Relaxed surfaces of GeV16S24 (P-1)

Miller indices refer to the conventional cell with roughly a = 6.9 Å, b = 6.9 Å, c = 17.8 Å, alpha = 84.8°, beta = 86.8°, gamma = 120.0°. A slab's termination, or an adsorbate's site, needn't be the most stable one. Unless it was free, the lattice is the bulk crystal's, which may come from another functional.

A (102) slab (3 Ge, 72 S and 48 V atoms), relaxed in r2SCAN with the first 41 atoms held:
123
Lattice="6.8982 0 0 1.8309 20.0595 0 0 0 28.2016" pbc="T T F"
S 3.436 7.319 12.495
S 6.936 7.31 12.503
S 1.73 0.916 12.565
S 5.179 0.925 12.568
S 1.742 14.494 12.579
S 5.204 14.546 12.602
V 1.73 5.613 12.907
V 6.894 12.647 12.942
V 3.493 12.677 12.911
V 1.827 19.201 12.916
V 5.281 19.166 12.91
S 3.477 4 12.992
S 6.881 3.995 12.996
V 5.188 5.689 12.98
S 5.186 11.043 12.969
S 1.75 11.071 12.992
S 3.514 17.543 12.997
S 6.985 17.547 12.978
V 6.911 1.812 14.092
V 3.449 1.862 14.101
Ge 1.796 8.62 14.1
V 3.459 15.376 14.099
V 6.921 15.428 14.111
S 1.735 6.169 15.21
S 5.17 6.193 15.23
V 5.191 11.547 15.219
S 3.486 13.238 15.208
S 6.885 13.243 15.206
S 5.234 19.754 15.204
S 8.673 19.751 15.224
V 3.473 4.561 15.288
V 6.878 4.592 15.259
V 1.733 11.628 15.295
V 3.473 18.128 15.291
V 6.927 18.1 15.286
S 1.717 2.743 15.622
S 5.178 2.695 15.6
S 1.743 16.312 15.636
S 5.194 16.324 15.634
S 3.432 9.919 15.707
S 6.934 9.929 15.697
S 3.569 9.967 7.087
S 6.829 9.985 7.106
S 1.758 3.704 7.308
S 5.202 3.712 7.31
S 1.763 17.332 7.329
S 5.224 17.313 7.329
S 1.707 0.409 7.714
S 5.14 0.398 7.728
S 3.418 6.89 7.718
S 6.973 6.891 7.73
S 1.768 14.036 7.728
S 5.209 14.054 7.738
V 6.88 2.048 7.832
V 3.44 2.065 7.842
V 5.195 8.443 7.829
V 1.749 8.633 7.896
V 3.475 15.655 7.901
V 6.954 15.651 7.855
Ge 5.21 11.23 8.501
V 3.473 4.683 8.828
V 6.933 4.701 8.823
V 3.498 18.301 8.86
V 6.941 18.265 8.859
S 6.889 2.573 10.046
S 5.195 9.017 10.017
V 1.76 14.369 10.039
V 1.694 0.902 10.078
V 5.141 0.923 10.078
S 3.433 2.574 10.056
V 3.441 7.376 10.057
V 6.944 7.368 10.091
S 1.745 9.048 10.066
V 5.206 14.429 10.081
S 3.469 16.115 10.084
S 6.951 16.113 10.06
S 1.745 5.538 10.367
S 5.2 5.588 10.379
S 1.774 19.186 10.395
S 5.222 19.177 10.399
S 3.501 12.796 10.484
S 6.906 12.78 10.493
S 3.457 4.444 17.717
S 6.867 4.457 17.706
S 5.176 11.643 17.819
S 1.72 11.708 17.836
S 3.529 18.117 17.802
S 6.979 18.115 17.805
S 3.417 1.123 18.117
S 6.894 1.126 18.14
V 5.158 2.813 18.119
S 1.725 8.186 18.135
V 3.413 9.863 18.145
V 6.935 9.871 18.108
S 3.495 14.665 18.145
V 1.78 16.311 18.124
V 5.228 16.341 18.123
V 1.714 2.867 18.163
S 5.174 8.229 18.185
S 6.923 14.665 18.155
V 1.812 19.032 19.342
V 5.255 18.997 19.341
V 6.886 12.537 19.378
V 3.445 12.557 19.373
Ge 5.184 6.01 19.697
V 3.421 1.584 20.3
V 6.889 1.588 20.345
V 1.725 8.605 20.307
V 5.171 8.798 20.371
V 3.487 15.173 20.36
V 6.935 15.191 20.368
S 1.711 3.2 20.472
S 5.154 3.189 20.464
S 3.392 10.349 20.484
S 6.949 10.349 20.47
S 1.781 16.838 20.471
S 5.215 16.832 20.488
S 1.719 13.538 20.893
S 5.163 13.523 20.891
S 3.528 19.972 20.874
S 6.989 19.981 20.87
S 3.547 7.273 21.115
S 6.803 7.253 21.093

A (1-10) slab (2 Ge, 48 S and 32 V atoms, net moment 1.5 μB), relaxed in r2SCAN with the first 29 atoms held:
82
Lattice="6.8638 0 0 2.8398 17.5931 0 0 0 25.6495" pbc="T T F"
V 4.775 3.038 11.171
V 1.464 5.853 11.331
V 8.094 8.842 11.252
V 4.809 11.547 11.306
V 4.521 14.548 11.25
V 1.703 2.913 11.359
V 5.02 8.638 11.377
V 8.353 14.409 11.45
S 6.683 4.324 12.329
S 3.21 4.489 12.273
S 3.156 10.011 12.316
S 6.518 10.207 12.338
S 6.431 15.583 12.394
S 2.98 15.912 12.367
S 1.563 1.499 13.256
S 4.946 1.793 13.271
S 4.888 7.171 13.273
S 1.385 7.366 13.303
S 8.212 12.889 13.308
S 4.722 12.999 13.291
V 3.072 3.073 14.184
V 6.382 8.743 14.239
V 2.856 14.463 14.22
V 6.6 5.832 14.302
V 3.068 11.523 14.298
Ge 6.289 17.451 14.251
V 6.857 2.829 14.409
V 3.311 8.532 14.365
V 6.603 14.235 14.431
S 5.056 1.821 7.114
S 1.507 2.216 7.129
S 1.421 7.348 7.309
S 4.701 7.567 7.375
S 4.808 13.059 7.352
S 8.063 13.192 7.354
Ge 6.879 0.517 8.06
V 6.551 3.268 8.304
V 3.422 2.8 8.442
V 3.13 6.103 8.436
V 2.936 8.818 8.427
V 6.638 8.472 8.466
V 6.457 11.765 8.458
V 3.074 14.145 8.513
V 6.385 14.478 8.524
S 4.816 4.546 9.207
S 4.629 15.826 9.25
S 1.562 4.456 9.333
S 4.852 10.102 9.311
S 8.116 10.221 9.254
S 8.201 15.682 9.368
S 6.699 1.815 10.178
S 3.26 1.494 10.282
S 6.581 7.197 10.387
S 3.092 7.449 10.381
S 3.014 12.908 10.411
S 6.458 13.106 10.414
S 4.957 4.298 15.232
S 8.301 9.948 15.237
S 4.82 10.181 15.232
S 1.498 4.476 15.256
S 4.698 15.602 15.294
S 8.153 15.867 15.32
S 3.23 1.689 16.224
S 3.009 12.943 16.24
S 6.543 7.277 16.307
S 6.806 1.474 16.366
S 3.279 7.164 16.386
S 6.556 12.945 16.567
V 5.122 2.878 17.118
V 1.403 3.165 17.112
V 4.923 5.607 17.191
V 1.59 8.585 17.185
V 4.761 8.921 17.156
V 8.254 11.317 17.183
V 4.777 14.42 17.247
V 8.085 14.631 17.253
S 3.348 4.092 18.229
S 6.697 9.824 18.242
S 6.611 4.324 18.289
S 3.108 10.058 18.29
S 6.451 15.587 18.355
S 2.982 14.875 18.622

A (101) slab (2 Ge, 48 S and 32 V atoms, net moment 1.5 μB), relaxed in r2SCAN with the first 41 atoms held:
82
Lattice="6.8982 0 0 -1.6416 17.9726 0 0 0 28.5202" pbc="T T F"
S 1.752 10.291 11.593
S 5.19 10.343 11.6
V 3.493 17.839 11.944
V -0.004 17.819 11.982
S -0.023 7.304 12.084
S 3.416 7.308 12.105
V 1.664 2.847 12.294
V 5.101 2.794 12.298
S 1.75 16.326 12.487
S 5.186 16.292 12.474
V 1.671 5.745 12.643
V 5.115 5.773 12.64
S 0.037 12.584 13.111
S 3.436 12.591 13.1
S -0.062 4.146 13.491
S 3.384 4.136 13.497
S 1.629 1.074 13.976
S 5.128 1.07 13.979
V 1.73 11.078 13.99
V 5.188 11.172 14.038
Ge 1.796 14.302 14.259
S -0.017 9.556 14.544
S 3.477 9.559 14.539
V 5.191 17.428 14.481
V 1.733 17.527 14.529
S 1.73 6.484 15.026
S 5.179 6.493 15.025
S 0.036 16.018 15.407
S 3.432 16.011 15.42
V -0.004 4.887 15.876
V 3.45 4.852 15.88
S 1.735 12.279 16.032
S 5.17 12.307 16.045
V 0.013 7.784 16.227
V 3.449 7.835 16.221
S 1.683 3.324 16.435
S 5.154 3.323 16.415
V -0.02 10.784 16.537
V 3.473 10.762 16.574
S 3.373 0.341 16.927
S 6.809 0.285 16.919
S 0.022 13.216 6.954
S 3.467 13.246 6.968
V 1.748 12.429 8.129
V 5.191 12.355 8.23
S 3.445 10.749 8.648
S 0.04 10.749 8.679
S 1.753 7.62 9.174
S 5.196 7.623 9.17
V -0.025 6.162 10.127
V 3.43 6.182 10.139
S 1.743 13.515 10.104
S 5.187 13.437 10.174
V 0.018 9.008 10.342
V 3.477 8.986 10.344
S 1.697 4.562 10.533
S 5.129 4.559 10.555
V 0.082 11.934 10.773
V 3.391 11.925 10.75
S -0.067 1.418 11.067
S 3.389 1.393 11.071
S 1.733 9.242 17.454
S 5.175 9.221 17.46
V 0.034 16.669 17.742
V 3.42 16.676 17.775
S -0.025 6.067 17.991
S 3.436 6.07 17.972
V 1.642 1.647 18.163
V 5.093 1.639 18.161
S 1.727 15.06 18.254
S 5.172 15.099 18.319
V 5.137 4.448 18.385
V 1.694 4.463 18.397
S -0.082 2.996 19.355
S 3.374 3.006 19.352
S 0.063 17.836 19.85
S 3.386 17.831 19.865
V 1.725 16.119 20.197
V 5.178 16.355 20.221
Ge 5.163 13.631 20.433
S -0.109 15.058 21.402
S 3.561 15.077 21.415

A (010) slab (2 Ge, 48 S and 32 V atoms, net moment 0.2 μB), relaxed in r2SCAN with the first 34 atoms held:
82
Lattice="6.8873 0 0 -1.0432 17.7903 0 0 0 26.7738" pbc="T T F"
V 3.758 2.249 11.124
S 5.472 9.217 11.097
S 2.05 9.408 11.202
V 0.212 4.986 11.502
S 5.268 0.537 11.761
S 1.877 0.833 11.796
V 3.597 7.706 11.79
S 2.188 14.725 11.998
V 0.439 7.842 12.051
S 5.651 15.047 12.08
V 3.82 10.562 12.348
S 1.984 6.141 12.643
S 5.45 6.333 12.744
V 0.256 13.408 12.718
V 4.103 13.508 12.932
S 0.124 3.162 13.169
S 3.611 3.315 13.246
S 5.574 11.788 13.529
S 2.181 11.944 13.604
V 5.119 1.605 13.871
S 3.741 8.778 14.045
V 2.038 1.696 14.075
S 0.339 8.956 14.137
V 5.353 4.493 14.421
S 3.542 0.061 14.693
V 1.853 7.233 14.722
S 0.123 0.382 14.79
V 5.595 7.426 15.011
S 0.41 14.267 14.981
S 3.911 14.562 15.034
V 2.1 10.165 15.297
S 0.224 5.701 15.589
S 3.709 5.877 15.687
V 5.432 12.854 15.651
S 3.437 3.959 7.32
S 0.192 4.194 7.321
S 0.196 9.58 8.103
V 1.693 2.57 8.244
S 3.769 9.804 8.169
V 5.404 2.863 8.263
V 1.877 5.271 8.63
S -0.011 1.065 8.695
S 3.589 1.26 8.855
V 5.32 8.192 8.96
S 3.818 15.002 8.971
S 0.563 15.358 9.016
V 2.043 8.508 9.151
V 5.489 10.856 9.429
S 3.568 6.687 9.545
S 0.276 6.751 9.77
V 2.043 13.717 9.954
V 5.757 14.144 10.027
Ge 2.305 16.676 10.202
S 1.863 3.634 10.316
S 5.334 3.819 10.322
S 0.27 12.285 10.443
S 3.93 12.338 10.612
V -0.034 2.04 10.865
V 2.29 13.068 15.899
S 5.257 2.767 16.174
S 2.013 2.807 16.339
S 0.447 11.475 16.431
S 3.857 11.281 16.464
Ge 5.813 16.154 16.612
V 3.404 0.949 16.753
V 0.259 1.364 16.838
S 2.02 8.362 17.005
S 5.624 8.444 17.257
V 3.7 4.251 17.381
V 0.241 6.611 17.624
S 5.351 0.079 17.797
V 3.866 6.933 17.805
S 0.69 17.516 17.772
S 5.633 13.85 17.92
S 2.304 14.034 18.09
V 0.444 9.871 18.183
V 3.795 12.262 18.506
V 0.646 12.468 18.491
S 5.416 5.326 18.618
S 2.093 5.543 18.663
S 2.17 10.942 19.489
S 5.779 11.241 19.51

A (011) slab (2 Ge, 48 S and 32 V atoms, net moment 1.3 μB), relaxed in r2SCAN with the first 35 atoms held:
82
Lattice="6.8873 0 0 2.366 17.8917 0 0 0 27.7988" pbc="T T F"
V 7.512 16.604 11.499
S 3.542 3.393 11.731
S 7.01 3.729 11.718
V 7.229 13.631 11.917
S 5.27 6.421 12.202
S 1.9 6.531 12.186
V 7.006 10.75 12.33
V 3.848 10.964 12.531
S 2.096 15.176 12.628
S 5.59 15.349 12.648
V 3.621 8.086 12.954
S 4.954 0.399 13.136
S 1.454 0.103 13.183
V 3.367 5.103 13.32
V 7.167 5.377 13.497
S 5.394 9.553 13.651
S 1.971 9.767 13.683
Ge 6.788 2.194 13.944
S 7.15 12.504 14.106
S 3.748 12.703 14.134
V 8.841 16.881 14.282
V 5.714 17.144 14.449
S 5.286 4.262 14.598
S 1.79 3.971 14.663
V 5.509 14.226 14.832
S 3.533 6.913 15.128
S 7.021 7.082 15.15
V 5.262 11.268 15.254
V 2.117 11.546 15.463
S 7.223 15.734 15.6
S 3.841 15.842 15.595
V 1.875 8.581 15.872
S 3.216 0.978 16.043
S 6.641 0.647 16.072
V 1.641 5.674 16.303
S 7.178 16.733 7.216
S 3.955 17.171 7.217
Ge 3.39 0.65 7.936
S 3.592 11.365 8.275
S 7.168 11.587 8.289
V 5.455 15.872 8.621
V 2.232 16.334 8.587
V 1.999 12.983 9.133
S 3.646 5.881 9.216
S 6.929 5.696 9.351
V 1.848 10.315 9.542
S 3.662 14.683 9.529
V 5.417 10.691 9.639
S 7.324 14.781 9.723
V 5.343 7.365 10.077
S 5.617 17.558 10.224
S 9.037 17.875 10.228
S 6.963 9.074 10.535
V 5.109 4.682 10.608
V 2.011 4.898 10.609
S 3.694 9.17 10.727
S 1.987 11.962 11.259
S 5.412 12.241 11.27
V 3.704 16.434 11.304
V 5.402 5.829 16.472
S 3.679 10.012 16.509
S 7.124 10.281 16.525
S 5.421 13.08 17.052
V 4.033 17.511 17.125
V 7.119 17.384 17.162
S 2.155 13.211 17.279
S 3.537 4.618 17.489
S 6.95 4.407 17.567
V 3.82 14.906 17.75
S 1.825 7.494 18.034
V 3.655 11.552 18.144
S 5.359 7.529 18.202
V 7.274 11.93 18.227
S 2.239 16.683 18.446
S 5.528 16.429 18.565
V 7.051 9.25 18.664
V 6.973 6.011 19.147
V 3.581 6.138 19.102
S 1.925 10.639 19.478
S 5.496 10.899 19.484
S 5.284 5.513 20.518
S 1.841 5.792 20.552

A (1-21) slab (4 Ge, 96 S and 64 V atoms, net moment 0.8 μB), relaxed in r2SCAN with the first 70 atoms held:
164
Lattice="11.8956 0 0 -3.7188 18.3526 0 0 0 27.0391" pbc="T T F"
V -0.168 8.333 10.975
V 5.768 8.364 10.99
V 2.642 14.289 10.96
V 8.617 14.39 10.98
V 8.95 2.35 11.095
V 2.961 2.374 11.052
S -1.548 15.847 11.426
S 4.393 15.822 11.403
S 4.704 3.905 11.508
S 1.561 9.873 11.476
S 7.527 9.878 11.489
S 10.648 3.893 11.557
V -0.448 11.197 11.831
V 5.515 11.154 11.805
Ge 2.242 17.385 11.815
V 2.704 5.18 11.925
V 8.637 5.232 11.927
S 6.625 6.507 12.248
S -2.449 12.488 12.195
S 3.504 12.473 12.238
S 9.752 0.528 12.331
S 3.81 0.566 12.328
S 0.696 6.506 12.272
V -0.706 14.019 12.648
V 5.202 14.019 12.695
V 11.482 1.992 12.755
V 5.561 2.092 12.794
V 2.426 8.045 12.765
V 8.383 8.021 12.753
S -1.334 9.203 13.035
S 4.612 9.211 13.037
S 1.478 15.045 12.955
S 7.415 15.034 13.005
S 1.802 3.247 13.144
S 7.746 3.304 13.148
S 0.468 12.145 13.917
S 6.419 12.097 13.891
S 6.738 0.366 14.046
S 3.609 6.185 14.012
S 9.549 6.195 14.012
S 0.804 0.347 14.095
V 5.793 7.348 14.281
V -0.166 7.379 14.295
V 8.604 13.304 14.265
V 2.683 13.405 14.285
V 3.016 1.365 14.4
V 8.922 1.389 14.357
S -1.541 14.837 14.709
S 4.414 14.862 14.731
S 10.666 2.919 14.813
S 1.593 8.892 14.794
S 7.522 8.888 14.782
S 4.714 2.908 14.862
V -0.419 10.169 15.11
V 5.513 10.212 15.137
Ge 8.203 16.4 15.12
V 2.703 4.247 15.233
V 8.666 4.195 15.23
S 3.512 11.503 15.501
S 9.466 11.488 15.543
S 0.69 5.522 15.554
S 6.657 5.521 15.577
S 0.099 17.895 15.636
S 6.053 17.933 15.633
V -0.732 13.034 16
V 5.256 13.034 15.954
V 5.548 1.007 16.06
V 11.523 1.107 16.1
V 2.449 7.035 16.058
V 8.388 7.06 16.071
S 6.89 2.555 7.234
S 6.452 13.977 7.247
S 0.511 14.096 7.231
S 0.829 2.27 7.316
S 9.564 8.023 7.419
S 3.543 8.095 7.376
S 3.965 16.201 7.518
S 4.27 4.571 7.709
S 10.24 4.558 7.711
S 1.249 10.563 7.748
S 7.178 10.516 7.769
S -1.867 16.566 7.79
V 5.541 8.971 8.136
V 2.371 14.938 8.142
V 8.302 15.075 8.058
V 2.657 3.119 8.24
V -0.423 9.092 8.169
V 8.616 3.167 8.298
Ge 0.337 0.028 8.609
V -0.301 12.194 8.573
V 5.718 12.172 8.612
V 2.866 6.238 8.697
V 8.816 6.195 8.724
S 3.852 1.427 9.044
S 0.707 7.292 9.017
S 3.53 13.24 8.97
S -2.44 13.365 8.951
S 9.73 1.414 9.066
S 6.678 7.264 9.067
V 5.294 14.973 9.193
V 5.599 3.011 9.309
V -0.732 14.983 9.292
V -0.376 3.059 9.374
V 2.364 9.003 9.367
V 8.403 8.979 9.394
S 7.319 16.178 9.745
S 4.528 10.216 9.773
S -1.441 10.275 9.799
S 1.386 16.088 9.758
S 1.711 4.327 9.882
S 7.667 4.29 9.941
S 0.471 13.096 10.622
S 6.44 13.147 10.63
S 0.803 1.304 10.669
S 3.595 7.19 10.724
S 9.57 7.174 10.725
S 6.731 1.344 10.762
S -1.339 8.222 16.325
S 4.617 8.206 16.32
S 7.445 14.052 16.287
S 7.738 2.238 16.4
S 1.777 2.319 16.408
S 1.473 14.092 16.38
S 0.56 11.096 17.12
S 6.526 11.066 17.126
S 9.663 5.156 17.234
S -2.815 17.639 17.232
S 3.706 5.138 17.252
S 3.141 17.56 17.258
V 2.974 0.422 17.714
V -0.133 6.414 17.677
V 5.81 6.404 17.685
V 2.641 12.335 17.712
V 8.576 12.41 17.706
V 8.958 0.462 17.788
S 1.569 8.106 17.999
S 7.507 8.106 18.025
S 4.442 13.939 17.993
S -1.562 13.987 18.019
S 4.674 2.112 18.079
S 10.645 2.137 18.057
V -0.555 9.194 18.321
V 5.366 9.175 18.329
Ge 1.996 15.611 18.346
V 8.503 3.252 18.417
V 2.498 3.215 18.45
V 5.597 12.216 18.773
V -0.38 12.261 18.756
V 5.899 0.429 18.903
V 11.785 0.389 18.875
V 2.686 6.316 18.881
V 8.657 6.332 18.87
S 0.46 17.27 19.224
S 1.015 4.854 19.329
S 6.992 4.879 19.341
S -1.965 10.843 19.35
S 3.968 10.813 19.351
S 6.502 17.423 19.421
S -1.332 7.37 19.634
S 4.605 7.362 19.634
S 1.77 1.319 19.755
S 7.748 1.361 19.783
S 1.378 12.946 19.781
S 7.349 12.861 19.796
